Relaxed structures from a DFT study of As on O's site at the prismatic stacking fault on (11-20) in ZnO (P63mc)

They can include metastable forms and reference structures, such as a clean host or a free molecule. Learned potentials proposed many of the starting structures, and made any amorphous part.

A guest at one site (AsO119Zn120, charge -1), relaxed in r2SCAN:
240
Lattice="10.4233 0 0 0 11.2085 0 -2.6058 0 24.4823" pbc="T T T"
Zn 5.224 0.956 0.656
O 0.631 4.678 0.744
O 5.841 4.665 0.713
Zn 7.809 4.663 0.699
Zn -0.013 6.535 0.722
Zn 5.225 6.535 0.696
O 8.438 6.533 0.715
O 0.672 10.257 0.717
Zn 2.661 10.282 0.658
O 5.826 10.275 0.681
Zn 7.799 10.266 0.694
Zn 0.017 0.899 0.76
O 8.474 0.9 0.752
Zn 2.606 4.703 0.793
O 3.254 6.54 0.777
O 3.254 0.943 0.86
O 5.834 1.866 2.331
Zn 7.803 1.862 2.318
Zn -0.014 3.728 2.332
Zn 5.211 3.732 2.318
O 8.435 3.731 2.329
O 0.62 7.478 2.336
Zn 2.599 7.507 2.34
O 5.837 7.483 2.324
Zn 7.811 7.479 2.315
Zn 0 9.348 2.32
O 8.445 9.342 2.328
O 3.231 9.36 2.338
Zn 5.203 9.352 2.296
O 0.628 1.871 2.371
Zn 2.603 1.877 2.429
O 3.234 3.739 2.39
Zn 5.205 0.933 3.933
O 5.825 4.678 3.946
Zn 7.801 4.675 3.929
Zn -0.017 6.542 3.937
Zn 5.197 6.546 3.925
O 8.43 6.541 3.942
O 0.615 10.278 3.95
Zn 2.595 10.282 3.939
O 5.829 10.273 3.934
Zn 7.804 10.277 3.928
Zn -0.023 0.931 3.962
O 3.233 0.928 4.026
O 8.428 0.936 3.954
O 0.611 4.677 3.954
Zn 2.588 4.695 3.971
O 3.22 6.555 3.961
Zn 5.191 3.739 5.549
Zn 7.794 7.481 5.544
Zn 5.191 9.343 5.541
O 0.606 1.876 5.576
Zn 2.582 1.888 5.598
O 5.821 1.874 5.563
Zn 7.794 1.88 5.553
Zn -0.025 3.739 5.556
O 8.423 3.746 5.558
O 3.215 3.75 5.585
O 0.607 7.475 5.561
Zn 2.584 7.488 5.564
O 5.819 7.476 5.556
Zn -0.021 9.34 5.552
O 3.215 9.349 5.57
O 8.426 9.346 5.557
Zn -0.03 0.926 7.17
O 3.214 0.945 7.203
Zn 5.186 0.929 7.162
O 8.42 0.946 7.172
O 0.604 4.673 7.174
Zn 2.577 4.696 7.181
O 5.816 4.671 7.172
Zn 7.788 4.689 7.159
Zn -0.029 6.533 7.161
Zn 5.186 6.534 7.158
O 3.212 6.555 7.182
O 8.42 6.551 7.167
O 0.606 10.274 7.17
Zn 2.581 10.294 7.168
O 5.816 10.273 7.166
Zn 7.789 10.291 7.156
O 0.613 1.871 8.777
Zn 2.587 1.89 8.811
O 5.824 1.868 8.779
Zn 7.797 1.887 8.788
Zn -0.021 3.734 8.791
Zn 5.194 3.734 8.792
O 3.22 3.754 8.791
O 8.428 3.752 8.776
O 0.614 7.472 8.773
Zn 2.588 7.494 8.798
O 5.824 7.471 8.776
Zn 7.797 7.49 8.785
Zn -0.019 9.335 8.787
Zn 5.194 9.338 8.787
O 3.22 9.357 8.785
O 8.43 9.354 8.772
Zn -0.002 0.966 10.363
O 3.246 0.997 10.391
Zn 5.213 0.97 10.373
O 8.453 0.994 10.372
O 0.637 4.625 10.373
O 5.847 4.621 10.382
Zn 7.815 4.648 10.37
Zn 2.606 4.651 10.384
Zn -0.001 6.585 10.37
O 3.243 6.611 10.388
Zn 5.212 6.582 10.375
O 8.453 6.609 10.377
O 0.638 10.215 10.376
Zn 2.607 10.247 10.383
O 5.848 10.218 10.381
Zn 7.817 10.242 10.372
O 0.644 1.002 12.215
O 5.85 0.999 12.238
Zn 7.817 0.97 12.239
O 3.245 4.623 12.246
O 8.455 4.621 12.234
Zn 0.001 4.655 12.239
O 0.64 6.613 12.231
O 5.85 6.61 12.241
Zn 7.818 6.58 12.247
O 3.245 10.218 12.248
O 8.459 10.219 12.235
Zn 0.006 10.252 12.248
Zn 2.611 0.972 12.259
Zn 5.213 4.651 12.253
Zn 2.609 6.583 12.259
Zn 5.213 10.248 12.253
Zn -0.015 1.898 13.794
O 3.228 1.87 13.845
Zn 5.2 1.888 13.832
O 8.435 1.871 13.823
Zn 2.596 3.735 13.842
Zn 7.802 3.735 13.828
O 0.622 3.758 13.822
O 5.829 3.754 13.844
Zn -0.012 7.498 13.825
Zn 5.2 7.49 13.841
O 8.437 7.47 13.839
Zn 2.596 9.338 13.85
Zn 7.807 9.336 13.832
O 0.622 9.357 13.836
O 5.833 9.355 13.844
O 3.227 7.472 13.852
O 0.629 0.937 15.374
O 5.824 0.945 15.441
Zn 7.794 0.923 15.436
Zn -0.019 4.707 15.433
O 8.43 4.671 15.441
O 0.616 6.564 15.437
O 8.435 10.273 15.445
Zn 2.599 0.925 15.471
O 3.222 4.674 15.455
Zn 5.195 4.686 15.471
Zn 2.591 6.538 15.478
O 5.827 6.55 15.454
Zn 7.8 6.534 15.461
Zn -0.011 10.294 15.464
O 3.226 10.269 15.465
Zn 5.199 10.288 15.471
Zn -0.003 1.882 16.97
O 8.445 1.869 17.023
O 0.628 3.743 17.008
O 3.229 1.864 17.068
Zn 5.198 1.867 17.078
Zn 2.606 3.73 17.081
O 5.83 3.735 17.066
Zn 7.804 3.726 17.063
Zn -0.006 7.512 17.058
O 3.232 7.481 17.074
Zn 5.206 7.484 17.081
O 8.438 7.477 17.058
Zn 2.598 9.35 17.102
O 5.84 9.346 17.067
Zn 7.818 9.346 17.075
O 0.626 9.365 17.06
O 0.648 0.945 18.538
O 5.868 0.903 18.644
Zn 7.835 0.899 18.636
Zn 0 4.705 18.606
O 0.648 6.542 18.62
Zn 2.618 0.956 18.743
O -1.975 4.678 18.652
O 3.235 4.665 18.686
Zn 5.204 4.665 18.697
Zn 2.619 6.534 18.702
O 5.833 6.536 18.681
Zn 7.804 6.535 18.674
O -1.934 10.257 18.678
Zn 0.055 10.285 18.74
O 3.221 10.274 18.718
Zn 5.194 10.268 18.703
Zn -0.079 1.988 20.07
O -2.069 1.906 20.224
O 0.651 3.833 20.214
O 3.442 1.894 20.254
Zn 5.407 1.869 20.303
Zn 2.624 3.679 20.312
O 5.871 3.785 20.315
Zn 7.838 3.79 20.309
Zn 0.015 7.346 20.293
O -1.964 7.417 20.3
O 3.242 7.448 20.323
Zn 5.212 7.456 20.321
O 0.651 9.188 20.258
O 5.875 9.304 20.267
Zn 7.842 9.29 20.265
Zn 2.623 9.343 20.37
As 0.687 0.919 21.94
Zn 2.989 0.924 21.941
O 5.98 0.924 21.939
Zn 8.033 0.922 21.939
Zn 0.057 4.574 21.94
O 3.227 4.633 21.941
O -1.931 4.662 21.939
Zn 5.2 4.664 21.939
O 0.637 6.477 21.94
Zn 2.613 6.507 21.94
O 5.853 6.533 21.939
Zn 7.832 6.522 21.939
Zn -0.073 9.969 21.94
O -2.065 10.156 21.939
O 3.444 10.188 21.94
Zn 5.41 10.24 21.939
Zn 2.622 9.343 23.511
O 3.442 1.894 23.628
Zn 5.407 1.868 23.576
Zn 2.624 3.679 23.569
O 5.871 3.784 23.564
Zn 7.838 3.79 23.569
Zn 0.015 7.345 23.587
O -1.964 7.417 23.578
O 3.241 7.448 23.558
Zn 5.212 7.455 23.558
O 0.651 9.187 23.622
O 5.875 9.303 23.611
Zn 7.842 9.29 23.613
O -2.069 1.906 23.654
O 0.651 3.832 23.667
Zn -0.079 1.987 23.81

A guest at one site (AsO119Zn120, charge -1), relaxed in r2SCAN:
240
Lattice="10.4233 0 0 0 11.2085 0 -2.6058 0 24.4823" pbc="T T T"
Zn 5.229 0.938 0.648
O 8.482 0.898 0.749
Zn 8.014 4.671 0.713
Zn 5.231 6.482 0.706
Zn 0.022 6.593 0.706
O 8.478 6.587 0.701
Zn 2.622 10.148 0.724
O 0.643 10.22 0.715
O 5.848 10.251 0.695
Zn 7.819 10.258 0.695
O 3.258 0.782 0.759
Zn 0.026 0.885 0.75
O 0.538 4.709 0.791
O 6.049 4.697 0.765
O 3.258 6.635 0.804
Zn 2.529 4.79 0.947
O 0.673 1.852 2.336
Zn 2.663 1.877 2.277
O 5.827 1.869 2.3
Zn 7.8 1.861 2.313
Zn 5.225 3.759 2.275
O 5.842 7.468 2.333
Zn 7.81 7.466 2.319
Zn -0.012 9.338 2.341
Zn 5.226 9.338 2.316
O 8.44 9.337 2.334
Zn 0.019 3.702 2.379
O 8.475 3.704 2.372
O 0.632 7.481 2.363
Zn 2.607 7.506 2.412
O 3.255 9.344 2.397
O 3.255 3.746 2.479
Zn 0.002 0.942 3.939
Zn 5.205 0.946 3.915
O 8.447 0.938 3.948
Zn 7.804 4.667 3.937
Zn 5.212 6.534 3.937
O 8.437 6.535 3.948
O 5.838 10.285 3.944
Zn 7.812 10.284 3.934
O 3.232 0.956 3.957
O 0.629 4.673 3.99
Zn 2.604 4.681 4.048
O 5.835 4.668 3.95
Zn -0.012 6.531 3.951
O 3.235 6.543 4.009
O 0.621 10.281 3.956
Zn 2.6 10.312 3.959
Zn 7.806 1.875 5.547
Zn 7.802 7.481 5.548
Zn 5.199 9.347 5.545
O 0.617 1.871 5.57
Zn 2.597 1.88 5.559
O 5.831 1.866 5.555
Zn -0.021 3.733 5.582
O 3.235 3.734 5.646
Zn 5.207 3.735 5.553
O 8.43 3.742 5.574
O 0.613 7.478 5.573
Zn 2.59 7.5 5.59
O 5.827 7.48 5.566
Zn -0.015 9.343 5.557
O 8.432 9.347 5.562
O 3.222 9.36 5.581
Zn -0.021 0.928 7.167
O 3.218 0.949 7.188
Zn 5.192 0.931 7.157
O 8.429 0.946 7.175
O 0.609 4.675 7.194
Zn 2.583 4.699 7.213
O 5.824 4.673 7.181
Zn 7.795 4.691 7.168
Zn -0.024 6.536 7.171
Zn 5.192 6.535 7.164
O 3.218 6.558 7.203
O 8.426 6.554 7.176
O 0.61 10.275 7.179
Zn 2.585 10.299 7.179
O 5.822 10.275 7.174
Zn 7.795 10.293 7.16
O 0.618 1.867 8.785
Zn 2.594 1.887 8.801
O 5.828 1.866 8.781
Zn 7.802 1.884 8.79
Zn -0.018 3.729 8.802
O 3.227 3.749 8.815
Zn 5.2 3.733 8.795
O 8.432 3.75 8.786
O 0.617 7.477 8.786
Zn 2.591 7.499 8.813
O 5.828 7.475 8.786
Zn 7.801 7.493 8.791
Zn -0.017 9.34 8.795
Zn 5.199 9.341 8.792
O 3.225 9.361 8.796
O 8.433 9.358 8.782
Zn 0.002 0.975 10.379
O 3.245 1.004 10.396
Zn 5.213 0.976 10.378
O 8.456 1.003 10.385
O 0.64 4.623 10.384
Zn 2.609 4.648 10.398
O 5.849 4.622 10.389
Zn 7.816 4.649 10.375
Zn 0 6.583 10.376
O 3.245 6.611 10.401
Zn 5.213 6.582 10.38
O 8.455 6.609 10.384
O 0.639 10.223 10.386
O 5.85 10.224 10.388
Zn 2.608 10.254 10.388
Zn 7.818 10.251 10.376
O 0.639 1.002 12.244
O 5.85 1.004 12.246
Zn -0.001 4.647 12.243
O 8.454 4.62 12.24
O 0.638 6.61 12.24
O 5.85 6.61 12.248
O 8.455 10.222 12.243
Zn 2.608 0.976 12.264
Zn 7.819 0.974 12.252
O 3.247 4.624 12.259
Zn 5.214 4.649 12.256
Zn 2.607 6.584 12.266
Zn 7.818 6.58 12.251
O 3.245 10.224 12.254
Zn 0.001 10.253 12.252
Zn 5.213 10.252 12.256
Zn -0.013 1.886 13.838
Zn 5.197 1.885 13.843
O 8.435 1.866 13.846
O 0.621 3.748 13.824
Zn 2.593 3.732 13.848
Zn 7.8 3.729 13.827
O 5.827 3.751 13.847
Zn -0.017 7.499 13.826
Zn 5.197 7.494 13.842
O 8.433 7.475 13.843
Zn 2.593 9.341 13.849
Zn 7.801 9.34 13.836
O 0.618 9.361 13.843
O 3.223 1.866 13.859
O 3.223 7.477 13.857
O 5.827 9.359 13.851
Zn -0.024 4.699 15.426
O 8.426 4.675 15.437
O 0.612 6.558 15.435
O 0.612 0.948 15.45
Zn 2.586 0.931 15.482
O 5.823 0.947 15.459
Zn 7.797 0.928 15.465
O 3.219 4.674 15.46
Zn 5.19 4.691 15.465
Zn 2.586 6.535 15.476
Zn 7.793 6.536 15.461
O 5.821 6.555 15.458
Zn -0.021 10.299 15.459
O 3.217 10.276 15.466
Zn 5.19 10.293 15.474
O 8.427 10.274 15.453
O 0.629 3.734 16.992
Zn -0.017 7.5 17.047
Zn -0.009 1.88 17.079
O 3.226 1.867 17.084
Zn 5.201 1.875 17.087
O 8.434 1.871 17.063
Zn 2.601 3.735 17.087
O 5.824 3.742 17.06
Zn 7.796 3.733 17.051
O 3.222 7.481 17.073
Zn 5.197 7.481 17.086
O 8.43 7.478 17.059
Zn 2.593 9.347 17.094
O 5.827 9.347 17.073
Zn 7.802 9.343 17.076
O 0.616 9.36 17.056
O -1.977 4.673 18.643
Zn -0.002 4.681 18.589
O 0.629 6.543 18.628
Zn 2.599 0.946 18.722
O 5.841 0.938 18.687
Zn 7.819 0.942 18.695
O 0.627 0.956 18.68
O 3.23 4.668 18.688
Zn 5.199 4.667 18.698
Zn 2.607 6.534 18.701
O 5.831 6.536 18.687
Zn 7.805 6.531 18.683
O -1.985 10.281 18.678
Zn -0.006 10.312 18.678
O 3.233 10.285 18.694
Zn 5.207 10.284 18.701
O 0.649 3.746 20.158
Zn 0.001 7.506 20.225
O 0.649 9.344 20.24
O -1.933 1.852 20.298
O 3.222 1.869 20.337
Zn 5.195 1.861 20.322
O 5.869 3.704 20.263
Zn 7.836 3.702 20.255
O -1.974 7.481 20.271
O 3.237 7.468 20.305
Zn 5.205 7.466 20.316
Zn 2.62 9.338 20.322
O 5.834 9.337 20.301
Zn 7.805 9.338 20.293
Zn 0.056 1.877 20.359
Zn 2.619 3.759 20.363
Zn -0.078 4.79 21.689
O -2.068 4.709 21.843
O 0.652 6.635 21.833
O 0.652 0.782 21.878
O 5.876 0.898 21.887
Zn 7.843 0.885 21.884
O 3.443 4.697 21.873
Zn 5.408 4.671 21.922
Zn 2.625 6.482 21.931
O 5.872 6.587 21.934
Zn 7.839 6.593 21.928
Zn 0.016 10.148 21.913
O -1.963 10.22 21.92
O 3.243 10.251 21.942
Zn 5.213 10.258 21.94
Zn 2.624 0.938 21.989
Zn -0.072 1.563 23.559
O -2.064 1.75 23.558
O 3.445 1.783 23.56
Zn 5.411 1.834 23.559
Zn -2.389 3.725 23.558
As 0.688 3.721 23.559
Zn 2.989 3.727 23.56
O 5.982 3.727 23.559
Zn 0.058 7.377 23.559
O 3.228 7.436 23.56
O -1.93 7.465 23.558
Zn 5.201 7.467 23.559
O 0.638 9.279 23.559
Zn 2.614 9.31 23.56
O 5.854 9.336 23.559
Zn 7.833 9.325 23.559
